Relaxed surfaces of Hf3ZrBN3 (Pm-3m)

Miller indices refer to the conventional cell with roughly a = 4.6 Å. A slab's termination, or an adsorbate's site, needn't be the most stable one. Unless it was free, the lattice is the bulk crystal's, which may come from another functional.

A (100) slab with HfN2Zr beyond the crystal's formula (B2Hf7N8Zr3), relaxed in r2SCAN:
20
Lattice="4.608 0 0 0 4.608 0 0 0 24.2161" pbc="T T F"
N 2.304 0 7.465
N 0 2.304 7.465
Zr 0 0 7.642
Hf 2.304 2.304 7.557
N 0 0 9.829
Hf 2.304 0 9.838
Hf 0 2.304 9.838
B 2.304 2.304 9.762
Zr 0 0 12.108
N 2.304 0 12.108
N 0 2.304 12.108
Hf 2.304 2.304 12.108
N 0 0 14.387
Hf 2.304 0 14.378
Hf 0 2.304 14.378
B 2.304 2.304 14.454
Zr 0 0 16.574
Hf 2.304 2.304 16.66
N 2.304 0 16.752
N 0 2.304 16.752

A (100) slab with Hf8N10Zr4 beyond the crystal's formula (B2Hf14N16Zr6), relaxed in r2SCAN:
38
Lattice="6.5167 0 0 0 6.5167 0 0 0 24.2161" pbc="T T F"
N 1.615 1.643 7.491
N 4.901 1.643 7.491
N 1.615 4.874 7.491
N 4.901 4.874 7.491
Hf 3.258 0 7.602
Hf 0 3.258 7.629
Zr 0 0 7.675
Zr 3.258 3.258 7.675
N 0 0 9.836
B 3.258 0 9.82
Hf 1.644 1.615 9.849
Hf 4.873 1.615 9.849
N 3.258 3.258 9.836
Hf 1.644 4.902 9.849
Hf 4.873 4.902 9.849
Zr 0 0 12.108
Hf 3.258 0 12.074
N 1.629 1.629 12.108
N 4.888 1.629 12.108
Hf 0 3.258 12.142
Zr 3.258 3.258 12.108
N 1.629 4.888 12.108
N 4.888 4.888 12.108
N 0 0 14.381
Hf 1.615 1.644 14.367
Hf 4.902 1.644 14.367
B 0 3.258 14.396
N 3.258 3.258 14.381
Hf 1.615 4.873 14.367
Hf 4.902 4.873 14.367
Zr 0 0 16.541
Zr 3.258 3.258 16.541
Hf 3.258 0 16.587
Hf 0 3.258 16.614
N 1.643 1.615 16.725
N 4.874 1.615 16.725
N 1.643 4.901 16.725
N 4.874 4.901 16.725

A (100) slab with Hf2N2Zr2 beyond the crystal's formula (B4Hf14N14Zr6), relaxed in r2SCAN:
38
Lattice="6.5167 0 0 0 6.5167 0 0 0 24.2161" pbc="T T F"
N 1.632 1.632 7.441
N 4.885 1.632 7.441
N 1.632 4.885 7.441
N 4.885 4.885 7.441
Zr 0 0 7.607
Hf 3.258 0 7.557
Hf 0 3.258 7.557
Zr 3.258 3.258 7.605
N 0 0 9.814
B 3.258 0 9.758
Hf 1.587 1.587 9.846
Hf 4.93 1.587 9.846
B 0 3.258 9.758
Hf 1.587 4.93 9.846
Hf 4.93 4.93 9.846
Zr 0 0 12.059
Hf 3.258 0 12.108
N 1.629 1.629 12.108
N 4.888 1.629 12.108
Hf 0 3.258 12.108
N 1.629 4.888 12.108
N 4.888 4.888 12.108
Zr 3.258 3.258 12.157
Hf 1.671 1.671 14.37
Hf 4.845 1.671 14.37
N 3.258 3.258 14.402
Hf 1.671 4.845 14.37
Hf 4.845 4.845 14.37
B 3.258 0 14.458
B 0 3.258 14.458
Zr 0 0 16.611
Zr 3.258 3.258 16.609
Hf 3.258 0 16.659
Hf 0 3.258 16.659
N 1.627 1.627 16.775
N 4.89 1.627 16.775
N 1.627 4.89 16.775
N 4.89 4.89 16.775

A (100) slab with Hf2N2Zr2 beyond the crystal's formula (B4Hf14N14Zr6), relaxed in r2SCAN:
38
Lattice="6.5167 0 0 0 6.5167 0 0 0 24.2161" pbc="T T F"
N 1.629 1.629 7.455
Hf 0.07 3.328 7.543
N 1.629 4.888 7.485
N 4.888 4.888 7.455
Hf 3.189 6.447 7.543
Zr 3.209 3.308 7.626
Zr 0.05 6.467 7.626
N 6.513 0.004 9.821
Hf 1.629 1.629 9.835
B 0.004 3.262 9.765
N 3.262 3.255 9.821
Hf 4.888 4.888 9.835
B 3.255 6.513 9.765
Hf 4.888 1.629 9.886
Hf 1.629 4.888 9.862
Zr 0 0 12.108
Hf 3.258 0 12.108
N 1.629 1.629 12.108
N 4.888 1.629 12.077
Hf 0 3.258 12.108
Zr 3.258 3.258 12.108
N 1.629 4.888 12.139
N 4.888 4.888 12.108
Hf 1.629 4.888 14.33
Hf 1.629 1.629 14.381
Hf 4.888 1.629 14.354
N 3.255 3.262 14.395
Hf 4.888 4.888 14.381
N 0.004 6.513 14.395
B 3.262 0.004 14.451
B 6.513 3.255 14.451
Zr 6.467 0.05 16.59
Zr 3.308 3.209 16.59
Hf 3.328 0.07 16.673
N 4.888 1.629 16.731
Hf 6.447 3.189 16.673
N 1.629 1.629 16.761
N 4.888 4.888 16.761
